Relaxed point defects in Cu2SiTe2Se (Cmc21)

Each is one defect in a periodic cell, named by the atoms that it adds and removes. Nearby atoms may have rearranged, and its site needn't be the most stable one. Unless it was free, the lattice is the bulk crystal's, which may come from another functional.

Sb in place of one Te atom (Cu16SbSe8Si8Te15, charge +1), relaxed in r2SCAN:
48
Lattice="0 -7.0228 6.6955 0 -7.0228 -6.6955 12.3274 0 0" pbc="T T T"
Se 6.204 -5.936 -4.263
Se 0.004 -9.398 -4.223
Te 8.209 -9.355 -4.161
Te 4.136 -9.314 -4.176
Sb 2.174 -5.824 -4.205
Te 10.286 -5.824 -4.153
Cu 1.956 -8.269 -3.353
Si 6.199 -8.121 -3.373
Si 0.05 -4.663 -3.416
Cu 10.392 -8.258 -3.343
Cu 4.316 -4.745 -3.339
Cu 8.098 -4.738 -3.347
Se 0.004 -11.633 -0.877
Se 6.155 -8.126 -0.885
Se 12.306 -4.579 -0.895
Se 6.154 -1.102 -0.895
Te 4.115 -11.735 -0.824
Te 8.193 -11.723 -0.823
Te 2.028 -8.205 -0.822
Te 10.292 -8.207 -0.796
Te 4.113 -4.713 -0.81
Te 8.192 -4.708 -0.808
Te 2.04 -1.187 -0.833
Te 10.281 -1.184 -0.802
Si 6.168 -12.943 -0.052
Cu 1.92 -12.808 0.018
Cu 10.395 -12.794 0.001
Si 12.315 -9.432 -0.001
Cu 4.232 -9.302 -0.007
Cu 8.093 -9.282 -0.004
Si 6.16 -5.927 -0.024
Cu 1.891 -5.759 -0.008
Cu 10.405 -5.77 0.002
Si 12.316 -2.4 -0.025
Cu 4.225 -2.276 -0.012
Cu 8.084 -2.265 -0.003
Se 12.317 -9.438 2.466
Te 4.075 -9.348 2.533
Te 8.185 -9.319 2.535
Se 6.123 -5.928 2.468
Te 2.015 -5.802 2.533
Te 10.288 -5.818 2.54
Cu 1.903 -8.244 3.329
Si 6.146 -8.13 3.324
Cu 8.075 -4.777 3.332
Cu 4.207 -4.739 3.328
Si 12.305 -4.582 3.345
Cu 10.398 -8.259 3.354

Sb in place of one Te atom (Cu16SbSe8Si8Te15, charge +3), relaxed in r2SCAN:
48
Lattice="0 -7.0228 6.6955 0 -7.0228 -6.6955 12.3274 0 0" pbc="T T T"
Se 6.202 -5.951 -4.259
Se 12.326 -9.41 -4.164
Te 4.133 -9.339 -4.173
Te 8.237 -9.342 -4.156
Sb 2.152 -5.9 -4.152
Te 10.272 -5.809 -4.144
Si 6.192 -8.143 -3.363
Cu 1.955 -8.318 -3.296
Cu 10.406 -8.217 -3.308
Cu 4.318 -4.751 -3.339
Si 0.032 -4.66 -3.332
Cu 8.071 -4.726 -3.325
Se 6.166 -8.132 -0.884
Se 6.163 -1.111 -0.901
Te 4.136 -11.716 -0.818
Te 8.192 -11.716 -0.831
Se 0.001 -11.616 -0.812
Te 2.039 -8.209 -0.778
Te 10.289 -8.207 -0.768
Te 4.08 -4.713 -0.824
Te 8.202 -4.71 -0.8
Se 12.295 -4.569 -0.844
Te 2.048 -1.191 -0.775
Te 10.28 -1.185 -0.782
Si 6.172 -12.952 -0.045
Cu 1.982 -12.801 0.012
Cu 10.377 -12.782 0.002
Cu 4.245 -9.292 0.004
Cu 8.098 -9.294 -0.001
Si 6.152 -5.938 -0.019
Cu 1.875 -5.766 0
Cu 10.394 -5.777 0.025
Si 12.317 -2.387 0.043
Cu 4.236 -2.277 0
Cu 8.095 -2.271 0.005
Si 12.322 -9.417 0.057
Te 4.066 -9.353 2.54
Se 12.317 -9.444 2.524
Te 8.213 -9.323 2.533
Se 6.139 -5.952 2.46
Te 2.016 -5.805 2.542
Te 10.28 -5.825 2.557
Si 6.151 -8.158 3.318
Cu 4.215 -4.764 3.331
Cu 8.065 -4.762 3.327
Cu 1.905 -8.23 3.367
Cu 10.402 -8.249 3.378
Si 12.309 -4.609 3.389

Sb in place of one Te atom (Cu16SbSe8Si8Te15, charge +2, atomic moments summing to 0.7 μB), relaxed in r2SCAN:
48
Lattice="0 -7.0228 6.6955 0 -7.0228 -6.6955 12.3274 0 0" pbc="T T T"
Se 6.198 -5.94 -4.279
Se 12.323 -9.396 -4.211
Te 4.128 -9.32 -4.189
Te 8.211 -9.346 -4.163
Sb 2.152 -5.852 -4.186
Te 10.283 -5.814 -4.151
Cu 1.948 -8.278 -3.356
Si 6.185 -8.127 -3.38
Cu 4.315 -4.743 -3.352
Cu 8.08 -4.733 -3.351
Si 0.034 -4.643 -3.375
Cu 10.392 -8.238 -3.346
Se 12.314 -11.61 -0.853
Se 6.158 -8.127 -0.895
Se 12.292 -4.565 -0.877
Se 6.154 -1.103 -0.912
Te 4.118 -11.719 -0.831
Te 8.188 -11.718 -0.844
Te 2.031 -8.198 -0.829
Te 10.279 -8.199 -0.802
Te 4.089 -4.712 -0.831
Te 8.193 -4.704 -0.817
Te 2.04 -1.176 -0.819
Te 10.271 -1.176 -0.801
Si 6.168 -12.944 -0.065
Cu 1.939 -12.795 0.002
Cu 10.376 -12.784 -0.001
Si 12.311 -9.406 0.006
Cu 4.234 -9.289 -0.009
Cu 8.094 -9.286 -0.012
Si 6.152 -5.928 -0.041
Cu 1.873 -5.759 -0.015
Cu 10.392 -5.773 0.006
Si 12.312 -2.379 -0.008
Cu 4.225 -2.272 -0.024
Cu 8.084 -2.264 -0.002
Se 6.125 -5.931 2.442
Se 12.314 -9.43 2.476
Te 4.069 -9.34 2.527
Te 8.193 -9.318 2.524
Te 2.015 -5.788 2.524
Te 10.283 -5.819 2.539
Cu 1.898 -8.22 3.325
Si 6.144 -8.133 3.307
Cu 8.064 -4.769 3.312
Cu 4.211 -4.739 3.32
Cu 10.397 -8.25 3.354
Si 12.304 -4.588 3.353

Sb in place of one Te atom (Cu32SbSe16Si16Te31, charge -1), relaxed in r2SCAN:
96
Lattice="0 -14.0455 0 -12.3274 -7.0228 0 0 -7.0228 -13.3911" pbc="T T T"
Cu -10.398 -26.87 -13.38
Cu -8.078 -23.359 -13.387
Se -6.154 -19.95 -10.971
Se -12.322 -16.458 -10.957
Se -0.019 -16.454 -10.968
Se -6.136 -12.941 -10.962
Te -10.274 -19.888 -10.857
Te -2.028 -19.85 -10.851
Te -8.185 -16.378 -10.858
Te -4.113 -16.368 -10.854
Sb -10.185 -12.909 -10.884
Te -2.029 -12.85 -10.866
Te -4.105 -9.339 -10.855
Te -8.184 -23.405 -10.842
Si -12.221 -25.737 -10.14
Cu -10.401 -22.33 -10.065
Si -6.153 -22.16 -10.093
Cu -8.077 -18.801 -10.055
Cu -4.225 -18.8 -10.06
Si -12.316 -18.66 -10.088
Cu -10.405 -15.271 -10.07
Cu -1.92 -15.28 -10.061
Si -6.153 -15.145 -10.083
Cu -8.085 -11.796 -10.068
Cu -4.222 -11.771 -10.055
Cu -1.908 -8.24 -10.064
Se -12.309 -18.679 -7.622
Se -6.147 -15.163 -7.612
Se -12.326 -11.647 -7.619
Se -6.148 -8.145 -7.618
Te -10.297 -22.288 -7.509
Te -8.197 -18.764 -7.508
Te -4.12 -18.774 -7.51
Te -2.03 -15.25 -7.515
Te -10.29 -15.244 -7.523
Te -8.196 -11.745 -7.521
Te -4.116 -11.748 -7.507
Te -2.023 -8.226 -7.517
Si -6.155 -19.984 -6.735
Cu -10.397 -19.847 -6.701
Si -12.309 -16.467 -6.738
Si -0.002 -16.496 -6.738
Cu -8.082 -16.317 -6.715
Cu -4.226 -16.33 -6.707
Si -6.163 -12.948 -6.732
Cu -10.404 -12.802 -6.707
Cu -1.902 -12.817 -6.711
Cu -8.077 -9.307 -6.717
Cu -4.223 -9.303 -6.71
Cu -1.905 -5.792 -6.705
Se -6.165 -12.948 -4.258
Se -0.002 -9.431 -4.265
Se -6.167 -5.919 -4.262
Se -0.003 -2.407 -4.267
Te -10.3 -19.868 -4.153
Te -8.194 -16.353 -4.17
Te -4.118 -16.369 -4.159
Te -10.281 -12.855 -4.163
Te -2.027 -12.847 -4.167
Te -8.193 -9.331 -4.171
Te -4.117 -9.342 -4.165
Te -2.027 -5.825 -4.16
Cu -8.086 -18.788 -3.365
Cu -10.403 -15.287 -3.358
Cu -1.92 -15.28 -3.36
Si -6.154 -15.146 -3.371
Cu -8.084 -11.766 -3.365
Cu -4.234 -11.778 -3.369
Si -12.316 -11.63 -3.382
Cu -10.403 -8.266 -3.368
Cu -1.917 -8.259 -3.362
Si -6.155 -8.121 -3.378
Cu -4.234 -4.757 -3.362
Si -0.008 -11.611 -3.346
Se -12.299 -18.693 -0.887
Se -6.155 -15.173 -0.904
Se -12.316 -11.662 -0.914
Se -6.151 -8.148 -0.912
Te -8.196 -18.769 -0.825
Te -10.289 -15.271 -0.812
Te -2.032 -15.251 -0.817
Te -8.2 -11.743 -0.822
Te -4.119 -11.749 -0.826
Te -10.286 -8.242 -0.827
Te -2.03 -8.24 -0.821
Te -4.12 -4.728 -0.818
Si -12.322 -16.478 -0.007
Cu -4.228 -16.332 -0.007
Si -6.157 -12.953 -0.038
Cu -10.397 -12.826 -0.01
Cu -1.915 -12.815 0
Si -12.32 -9.448 -0.035
Cu -8.079 -9.305 -0.01
Cu -4.231 -9.31 -0.007
Si -6.16 -5.933 -0.035
Cu -1.913 -5.8 -0.017

Sb in place of one Te atom (Cu32SbSe16Si16Te31, atomic moments summing to 0.7 μB), relaxed in r2SCAN:
96
Lattice="0 -14.0455 0 -12.3274 -7.0228 0 0 -7.0228 -13.3911" pbc="T T T"
Cu -10.381 -26.863 -13.349
Se -6.124 -12.97 -10.959
Te -8.212 -23.417 -10.86
Se -6.163 -19.993 -10.948
Te -10.274 -19.882 -10.853
Se -0.006 -16.461 -10.95
Se -12.302 -16.438 -10.934
Te -8.167 -16.386 -10.866
Te -4.103 -16.391 -10.85
Sb -10.183 -12.902 -10.874
Te -2.014 -12.852 -10.856
Te -4.109 -9.363 -10.851
Te -2.016 -19.873 -10.849
Si -12.245 -25.727 -10.107
Cu -10.403 -22.314 -10.059
Si -6.151 -22.201 -10.069
Cu -4.228 -18.824 -10.054
Si -12.306 -18.652 -10.063
Cu -1.916 -15.287 -10.056
Si -6.132 -15.167 -10.065
Cu -1.915 -8.259 -10.056
Cu -8.076 -18.81 -10.046
Cu -10.353 -15.297 -10.031
Cu -8.033 -11.79 -10.042
Cu -4.217 -11.79 -10.045
Se -12.3 -18.679 -7.601
Se -6.139 -15.178 -7.6
Se -12.325 -11.645 -7.603
Se -6.147 -8.157 -7.605
Te -10.289 -22.29 -7.511
Te -8.194 -18.768 -7.505
Te -4.115 -18.778 -7.506
Te -10.277 -15.255 -7.497
Te -2.026 -15.251 -7.511
Te -4.117 -11.753 -7.499
Te -8.195 -11.749 -7.511
Te -2.026 -8.227 -7.511
Si -12.324 -23.508 -6.725
Si -6.152 -19.986 -6.733
Cu -10.389 -19.856 -6.697
Si -12.318 -16.466 -6.724
Cu -8.066 -16.33 -6.696
Cu -4.217 -16.339 -6.698
Si -6.154 -12.966 -6.72
Cu -10.405 -12.807 -6.7
Cu -1.9 -12.817 -6.707
Cu -8.079 -9.306 -6.704
Cu -4.222 -9.311 -6.699
Cu -1.904 -5.793 -6.698
Se -12.323 -16.458 -4.258
Se -6.16 -12.951 -4.252
Se -12.323 -9.431 -4.255
Se -6.159 -5.925 -4.264
Te -10.287 -19.873 -4.155
Te -8.189 -16.36 -4.156
Te -4.111 -16.374 -4.151
Te -10.279 -12.858 -4.155
Te -2.025 -12.854 -4.162
Te -8.193 -9.34 -4.161
Te -4.111 -9.35 -4.156
Te -2.025 -5.831 -4.153
Cu -8.079 -18.796 -3.369
Si -12.326 -18.648 -3.351
Cu -10.397 -15.292 -3.355
Cu -1.916 -15.284 -3.354
Si -6.147 -15.152 -3.366
Cu -8.082 -11.773 -3.357
Cu -4.229 -11.785 -3.358
Si -12.315 -11.632 -3.373
Cu -10.397 -8.262 -3.357
Cu -1.914 -8.263 -3.356
Si -6.148 -8.127 -3.377
Cu -4.231 -4.763 -3.357
Se -12.293 -18.691 -0.889
Se -6.152 -15.178 -0.898
Se -12.306 -11.65 -0.9
Se -6.142 -8.155 -0.91
Te -8.184 -18.777 -0.832
Te -10.285 -15.272 -0.808
Te -2.026 -15.252 -0.808
Te -8.199 -11.753 -0.813
Te -4.117 -11.755 -0.81
Te -10.272 -8.23 -0.811
Te -2.024 -8.238 -0.812
Te -4.112 -4.731 -0.812
Si -12.319 -16.48 -0.005
Cu -8.076 -16.346 -0.009
Cu -4.224 -16.336 -0.004
Si -6.154 -12.963 -0.028
Cu -10.395 -12.833 -0.004
Cu -1.908 -12.816 0
Si -12.313 -9.439 -0.022
Cu -8.072 -9.316 -0.015
Cu -4.221 -9.314 -0.004
Si -6.148 -5.943 -0.04
Cu -1.903 -5.798 -0.007

One interstitial H atom (Cu16HSe8Si8Te16, charge +1), loosely relaxed in r2SCAN:
49
Lattice="0 -7.0228 6.6955 0 -7.0228 -6.6955 12.3274 0 0" pbc="T T T"
Se 12.322 -9.438 -4.242
Se 6.171 -5.934 -4.216
Te 4.128 -9.336 -4.127
Te 8.205 -9.342 -4.142
Te 2.023 -5.831 -4.106
Te 10.293 -5.83 -4.128
Si 6.175 -8.134 -3.354
Cu 1.918 -8.288 -3.34
Cu 10.402 -8.271 -3.338
Cu 4.248 -4.754 -3.345
Cu 8.093 -4.761 -3.338
Si 12.31 -4.591 -3.349
Te 4.422 -11.644 -0.866
Se 12.293 -11.6 -0.937
Se 6.185 -8.14 -0.885
Se 0.004 -4.655 -0.881
Se 6.162 -1.148 -0.898
Te 8.277 -11.763 -0.803
Te 2.034 -8.247 -0.803
Te 10.29 -8.231 -0.795
Te 4.14 -4.734 -0.798
Te 8.211 -4.726 -0.801
Te 2.03 -1.293 -0.818
Te 10.296 -1.227 -0.792
H 3.087 -12.584 -0.131
Si 6.335 -13.056 0.034
Cu 10.48 -12.848 0.036
Si 12.319 -9.435 -0.007
Cu 8.105 -9.314 0.011
Cu 4.24 -9.24 0.045
Si 6.182 -5.94 -0.027
Cu 1.945 -5.799 0.005
Cu 10.4 -5.797 0.01
Si 12.305 -2.472 -0.009
Cu 4.246 -2.304 0.029
Cu 8.093 -2.285 0.014
Cu 1.462 -13.069 0.155
Se 6.182 -5.929 2.441
Se 12.325 -9.433 2.462
Te 8.207 -9.344 2.546
Te 10.297 -5.842 2.548
Te 4.126 -9.335 2.574
Te 2.039 -5.834 2.551
Cu 1.919 -8.273 3.346
Si 6.179 -8.122 3.307
Cu 4.228 -4.774 3.306
Si 12.324 -4.612 3.294
Cu 10.401 -8.276 3.36
Cu 8.106 -4.768 3.351

One interstitial H atom (Cu16HSe8Si8Te16, charge -1), loosely relaxed in r2SCAN:
49
Lattice="0 -7.0228 6.6955 0 -7.0228 -6.6955 12.3274 0 0" pbc="T T T"
H 0.014 -7.328 -5.51
Se 6.174 -5.929 -4.254
Te 8.23 -9.343 -4.164
Te 2.081 -5.824 -4.199
Te 10.277 -5.835 -4.181
Te 4.143 -9.343 -4.143
Se 0.032 -9.453 -4.034
Si 6.189 -8.13 -3.397
Cu 1.984 -8.22 -3.293
Cu 10.401 -8.247 -3.289
Cu 4.249 -4.758 -3.342
Cu 8.097 -4.76 -3.339
Si 0.016 -4.722 -3.278
Se 0.023 -4.548 -1
Se 0.011 -11.727 -0.878
Se 6.188 -8.121 -0.916
Te 2.127 -1.228 -0.888
Te 10.244 -1.227 -0.891
Se 6.182 -1.114 -0.909
Te 4.177 -11.715 -0.828
Te 8.18 -11.707 -0.837
Te 2.055 -8.274 -0.764
Te 10.32 -8.267 -0.756
Te 8.255 -4.757 -0.797
Te 4.122 -4.746 -0.794
Cu 10.318 -12.85 -0.056
Cu 2.026 -12.842 -0.061
Si 6.185 -5.929 -0.057
Cu 1.835 -5.805 -0.077
Cu 10.55 -5.8 -0.051
Si 6.182 -12.961 -0.043
Si 0.021 -9.518 -0.005
Cu 4.29 -9.293 -0.007
Cu 8.091 -9.289 0.004
Cu 4.282 -2.297 0.015
Cu 8.087 -2.299 -0.006
Si 0.022 -1.573 0.402
Se 0.031 -9.536 2.433
Se 6.171 -5.931 2.429
Te 4.163 -9.349 2.533
Te 8.219 -9.34 2.538
Te 2.037 -5.845 2.485
Te 10.318 -5.835 2.509
Cu 1.923 -8.306 3.284
Cu 10.476 -8.302 3.28
Si 6.187 -8.122 3.304
Cu 4.233 -4.776 3.322
Cu 8.105 -4.776 3.318
Si 0.023 -4.66 3.357

One interstitial H atom (Cu16HSe8Si8Te16, atomic moments summing to 0.6 μB), loosely relaxed in r2SCAN:
49
Lattice="0 -7.0228 6.6955 0 -7.0228 -6.6955 12.3274 0 0" pbc="T T T"
Se 6.159 -5.85 -4.45
Te 4.474 -9.392 -4.299
Se 12.288 -9.449 -4.309
Te 8.231 -9.279 -4.239
Te 10.281 -5.792 -4.163
Te 2.038 -5.722 -4.203
H 3.112 -8.504 -3.589
Cu 10.419 -8.243 -3.367
Cu 8.038 -4.769 -3.371
Cu 4.295 -4.745 -3.372
Si 12.302 -4.545 -3.407
Si 6.337 -7.904 -3.282
Cu 1.502 -8.005 -3.233
Se 6.174 -1.028 -0.954
Te 4.088 -11.665 -0.864
Te 8.243 -11.66 -0.885
Se 12.314 -11.62 -0.924
Se 12.322 -4.581 -0.937
Te 2.027 -8.194 -0.789
Te 10.284 -8.192 -0.823
Te 4.161 -4.733 -0.833
Te 8.169 -4.715 -0.834
Te 2.039 -1.166 -0.835
Te 10.3 -1.169 -0.837
Se 6.173 -8.155 -0.665
Si 6.174 -12.832 -0.152
Si 12.304 -9.429 -0.055
Si -0.001 -2.388 -0.079
Cu 4.235 -2.259 -0.125
Cu 8.09 -2.248 -0.076
Cu 1.923 -12.767 -0.045
Cu 10.394 -12.785 -0.012
Cu 4.211 -9.281 0.046
Si 6.175 -5.965 0.028
Cu 1.927 -5.726 -0.048
Cu 10.396 -5.74 -0.046
Cu 8.136 -9.276 0.072
Se 0.001 -9.381 2.421
Se 6.185 -5.883 2.474
Te 2.039 -5.772 2.491
Te 10.294 -5.809 2.495
Te 4.122 -9.317 2.575
Te 8.217 -9.332 2.589
Cu 1.929 -8.207 3.309
Cu 10.408 -8.23 3.323
Si 6.174 -8.091 3.304
Cu 4.23 -4.737 3.324
Cu 8.13 -4.678 3.284
Si 12.317 -4.602 3.292

One interstitial O atom (Cu16OSe8Si8Te16, charge -2), loosely relaxed in r2SCAN:
49
Lattice="0 -7.0228 6.6955 0 -7.0228 -6.6955 12.3274 0 0" pbc="T T T"
O 5.41 -7.57 -5.617
Se 12.247 -9.4 -4.247
Te 8.052 -9.235 -4.226
Te 2.105 -5.804 -4.123
Te 10.335 -5.799 -4.145
Si 5.909 -7.864 -4.01
Se 6.295 -5.536 -4.036
Te 3.969 -9.489 -3.872
Cu 10.281 -8.252 -3.38
Si 0.049 -4.621 -3.355
Cu 1.827 -8.235 -3.326
Cu 4.234 -4.605 -3.242
Cu 8.285 -4.601 -3.219
Se 6.152 -8.104 -0.971
Se 12.308 -11.648 -0.861
Se 0.006 -4.64 -0.879
Te 8.061 -11.904 -0.764
Te 2.028 -8.25 -0.779
Te 10.249 -8.29 -0.826
Te 2.062 -1.228 -0.78
Te 10.311 -1.212 -0.811
Te 4.157 -11.85 -0.724
Te 8.249 -4.772 -0.714
Te 4.17 -4.674 -0.708
Cu 8.006 -9.408 -0.107
Cu 4.303 -9.345 -0.058
Cu 8.096 -2.297 -0.091
Cu 1.916 -12.817 0.019
Cu 10.338 -12.789 -0.005
Si 12.311 -9.442 -0.023
Si 6.177 -6.024 -0.031
Cu 10.433 -5.868 0.042
Cu 1.968 -5.787 -0.003
Si 0.008 -2.425 -0.033
Si 6.024 -13.239 0.23
Cu 4.154 -2.289 0.255
Te 8.342 -9.302 2.411
Se 6.192 -5.93 2.412
Se 0.043 -9.441 2.463
Te 4.131 -9.266 2.472
Te 2.016 -5.792 2.547
Te 10.279 -5.75 2.594
Si 6.272 -8.155 3.179
Cu 10.48 -8.203 3.346
Si 0 -4.559 3.347
Cu 1.945 -8.23 3.377
Cu 8.028 -4.669 3.391
Cu 4.269 -4.923 3.451
Se 6.25 -8.235 5.429

One interstitial O atom (Cu16OSe8Si8Te16), loosely relaxed in r2SCAN:
49
Lattice="0 -7.0228 6.6955 0 -7.0228 -6.6955 12.3274 0 0" pbc="T T T"
Se 0.006 -9.442 -4.254
Te 4.15 -9.296 -4.153
Te 2.083 -5.81 -4.247
Te 8.229 -9.427 -4.082
Te 10.34 -5.823 -4.133
Se 6.358 -6.038 -4.007
Cu 1.925 -8.236 -3.377
Cu 4.319 -4.833 -3.378
Si 0.062 -4.605 -3.401
Cu 10.411 -8.276 -3.347
Si 6.219 -8.218 -3.239
Cu 8.21 -4.754 -3.223
Te 3.768 -11.475 -0.958
Se 12.143 -11.588 -0.929
Se 12.302 -4.578 -0.911
Se 6.173 -1.188 -0.873
Te 8.097 -11.785 -0.768
Se 6.143 -8.173 -0.805
Te 10.219 -8.225 -0.801
Te 1.918 -8.127 -0.84
Te 4.118 -4.728 -0.829
Te 2.029 -1.15 -0.81
Te 10.264 -1.214 -0.778
Te 8.201 -4.724 -0.711
Cu 1.739 -12.713 -0.097
Cu 10.303 -12.825 0.018
Si 12.263 -9.416 -0.033
Cu 4.096 -9.176 -0.003
Si 6.147 -5.942 -0.013
Cu 10.413 -5.803 0.012
Cu 1.885 -5.694 0.008
Si 0 -2.395 -0.03
Cu 4.203 -2.284 -0.006
Cu 8.076 -9.346 0.062
Cu 8.088 -2.285 0.08
Si 6.332 -13.193 0.263
O 4.852 -12.554 0.336
Se 0.009 -9.433 2.445
Te 4.148 -9.392 2.537
Se 6.136 -5.947 2.461
Te 2.027 -5.82 2.528
Te 8.211 -9.363 2.585
Te 10.301 -5.869 2.551
Cu 1.961 -8.28 3.336
Si 6.169 -8.145 3.333
Cu 4.246 -4.731 3.31
Si 12.309 -4.614 3.306
Cu 10.413 -8.3 3.377
Cu 8.09 -4.858 3.378

One interstitial O atom (Cu16OSe8Si8Te16, charge -1, atomic moments summing to 0.8 μB), loosely relaxed in r2SCAN:
49
Lattice="0 -7.0228 6.6955 0 -7.0228 -6.6955 12.3274 0 0" pbc="T T T"
O 5.422 -7.557 -5.595
Se 12.243 -9.412 -4.238
Te 8.061 -9.252 -4.21
Te 2.1 -5.81 -4.114
Te 10.331 -5.806 -4.138
Te 3.972 -9.527 -3.961
Si 5.934 -7.861 -3.987
Se 6.294 -5.529 -4.022
Cu 10.291 -8.257 -3.363
Si 0.041 -4.62 -3.354
Cu 1.852 -8.267 -3.35
Cu 4.222 -4.604 -3.232
Cu 8.286 -4.593 -3.221
Se 6.134 -8.103 -0.995
Se 12.31 -11.645 -0.85
Se 12.325 -4.629 -0.877
Te 8.059 -11.905 -0.754
Te 10.253 -8.274 -0.812
Te 2.041 -8.242 -0.807
Te 2.082 -1.224 -0.769
Te 10.32 -1.204 -0.804
Te 4.142 -11.838 -0.737
Te 8.247 -4.767 -0.714
Te 4.156 -4.675 -0.694
Cu 7.994 -9.401 -0.115
Cu 4.294 -9.345 -0.06
Cu 8.104 -2.302 -0.079
Cu 1.911 -12.811 0.033
Cu 10.34 -12.787 0.001
Si 12.314 -9.436 -0.027
Si 6.185 -6.027 -0.029
Cu 1.948 -5.784 -0.001
Si 0.016 -2.425 -0.019
Cu 10.431 -5.852 0.059
Cu 4.352 -2.226 0.14
Si 6.021 -13.202 0.255
Te 8.326 -9.299 2.413
Se 6.177 -5.952 2.417
Se 0.029 -9.445 2.455
Te 4.104 -9.281 2.473
Te 1.989 -5.811 2.55
Te 10.265 -5.752 2.603
Si 6.243 -8.18 3.166
Cu 10.47 -8.208 3.35
Cu 1.927 -8.24 3.379
Cu 4.244 -4.934 3.439
Cu 8.01 -4.681 3.401
Si 12.311 -4.568 3.361
Se 6.261 -8.221 5.433

One interstitial N atom (Cu16NSe8Si8Te16, charge -3), loosely relaxed in r2SCAN:
49
Lattice="0 -7.0228 6.6955 0 -7.0228 -6.6955 12.3274 0 0" pbc="T T T"
N 5.279 -7.635 -5.702
Se 12.248 -9.398 -4.259
Te 8.054 -9.248 -4.218
Te 10.341 -5.793 -4.157
Si 5.861 -7.898 -4.132
Te 2.13 -5.81 -4.112
Se 6.276 -5.557 -3.997
Te 3.954 -9.534 -3.75
Cu 10.284 -8.239 -3.396
Si 0.064 -4.629 -3.356
Cu 1.827 -8.233 -3.322
Cu 4.242 -4.581 -3.186
Cu 8.271 -4.617 -3.231
Se 12.302 -11.64 -0.854
Se 6.146 -8.094 -0.926
Se 0.005 -4.654 -0.864
Te 4.134 -11.823 -0.756
Te 10.245 -8.28 -0.838
Te 2.02 -8.226 -0.769
Te 2.082 -1.245 -0.754
Te 10.312 -1.206 -0.818
Te 8.005 -11.907 -0.745
Te 8.242 -4.763 -0.719
Te 4.188 -4.584 -0.65
Cu 8.001 -9.422 -0.13
Si 0.009 -2.426 -0.053
Cu 8.102 -2.297 -0.101
Cu 1.922 -12.816 0.015
Cu 10.297 -12.771 -0.026
Si 12.304 -9.422 -0.024
Cu 4.289 -9.348 -0.05
Si 6.169 -6.015 -0.027
Cu 2.004 -5.768 -0.002
Cu 10.41 -5.87 0.051
Si 5.925 -13.256 0.275
Cu 4.253 -2.159 0.35
Te 8.385 -9.34 2.371
Se 6.215 -5.934 2.383
Se 0.071 -9.444 2.468
Te 4.15 -9.267 2.477
Te 1.992 -5.813 2.554
Te 10.281 -5.761 2.606
Si 6.329 -8.177 3.128
Cu 10.495 -8.225 3.334
Si 12.322 -4.554 3.347
Cu 1.973 -8.229 3.404
Cu 4.278 -4.981 3.418
Cu 8.026 -4.666 3.414
Se 6.34 -8.216 5.328

One interstitial N atom (Cu16NSe8Si8Te16, charge -1), loosely relaxed in r2SCAN:
49
Lattice="0 -7.0228 6.6955 0 -7.0228 -6.6955 12.3274 0 0" pbc="T T T"
N 5.355 -7.553 -5.585
Se 12.26 -9.426 -4.25
Te 8.076 -9.278 -4.19
Te 2.115 -5.827 -4.124
Te 10.334 -5.825 -4.143
Te 4.01 -9.589 -3.984
Si 5.945 -7.875 -4
Se 6.275 -5.507 -3.991
Cu 1.913 -8.307 -3.393
Cu 10.299 -8.281 -3.373
Si 0.051 -4.649 -3.357
Cu 4.209 -4.595 -3.206
Cu 8.292 -4.584 -3.24
Se 6.093 -8.069 -0.988
Se 12.303 -11.646 -0.865
Se 12.325 -4.629 -0.883
Te 4.117 -11.798 -0.753
Te 10.262 -8.263 -0.82
Te 2.026 -8.209 -0.844
Te 10.318 -1.198 -0.818
Te 8.025 -11.891 -0.727
Te 8.241 -4.773 -0.723
Te 4.158 -4.558 -0.66
Te 2.094 -1.249 -0.742
Cu 7.976 -9.362 -0.147
Cu 4.248 -9.313 -0.075
Cu 8.139 -2.32 -0.061
Cu 1.908 -12.823 0.018
Cu 10.323 -12.781 -0.004
Si 12.317 -9.437 -0.043
Si 6.158 -5.995 -0.014
Cu 1.962 -5.758 0.004
Si 0.015 -2.416 -0.037
Cu 10.431 -5.847 0.055
Cu 4.64 -2.089 0.24
Si 5.96 -13.15 0.322
Se 0.03 -9.475 2.449
Te 8.314 -9.307 2.386
Se 6.173 -5.98 2.426
Te 4.062 -9.296 2.459
Te 1.965 -5.859 2.557
Te 10.243 -5.772 2.601
Si 6.21 -8.234 3.145
Cu 10.47 -8.231 3.336
Si 12.298 -4.584 3.345
Cu 1.891 -8.276 3.43
Cu 4.229 -4.98 3.433
Cu 8.001 -4.699 3.423
Se 6.325 -8.205 5.413

One interstitial N atom (Cu16NSe8Si8Te16, charge -2, atomic moments summing to 0.8 μB), loosely relaxed in r2SCAN:
49
Lattice="0 -7.0228 6.6955 0 -7.0228 -6.6955 12.3274 0 0" pbc="T T T"
N 5.318 -7.574 -5.621
Se 12.255 -9.416 -4.257
Te 8.059 -9.26 -4.194
Te 2.127 -5.82 -4.122
Te 10.338 -5.822 -4.149
Si 5.905 -7.875 -4.04
Se 6.29 -5.525 -3.987
Te 3.975 -9.568 -3.897
Cu 1.859 -8.271 -3.351
Cu 10.295 -8.278 -3.384
Si 0.057 -4.649 -3.367
Cu 4.23 -4.592 -3.203
Cu 8.3 -4.59 -3.236
Se 6.112 -8.077 -0.966
Se 12.301 -11.644 -0.861
Se 12.325 -4.63 -0.888
Te 10.254 -8.277 -0.831
Te 2.009 -8.211 -0.805
Te 2.084 -1.244 -0.75
Te 10.305 -1.205 -0.818
Te 8.018 -11.906 -0.743
Te 4.125 -11.807 -0.749
Te 8.249 -4.773 -0.724
Te 4.168 -4.579 -0.66
Cu 7.983 -9.397 -0.142
Cu 4.251 -9.318 -0.08
Cu 8.114 -2.317 -0.062
Cu 1.913 -12.815 0.016
Cu 10.316 -12.779 -0.012
Si 12.308 -9.435 -0.029
Si 6.17 -5.998 -0.019
Cu 10.433 -5.86 0.048
Cu 1.966 -5.754 0.003
Si 0.009 -2.414 -0.048
Si 5.945 -13.169 0.334
Cu 4.542 -2.111 0.252
Te 8.344 -9.31 2.38
Se 6.188 -5.969 2.412
Se 0.044 -9.464 2.458
Te 4.105 -9.288 2.455
Te 1.979 -5.848 2.555
Te 10.265 -5.762 2.6
Si 6.258 -8.217 3.148
Cu 10.478 -8.222 3.338
Si 12.315 -4.572 3.345
Cu 1.929 -8.272 3.415
Cu 4.243 -4.986 3.433
Cu 8.01 -4.688 3.409
Se 6.317 -8.212 5.392
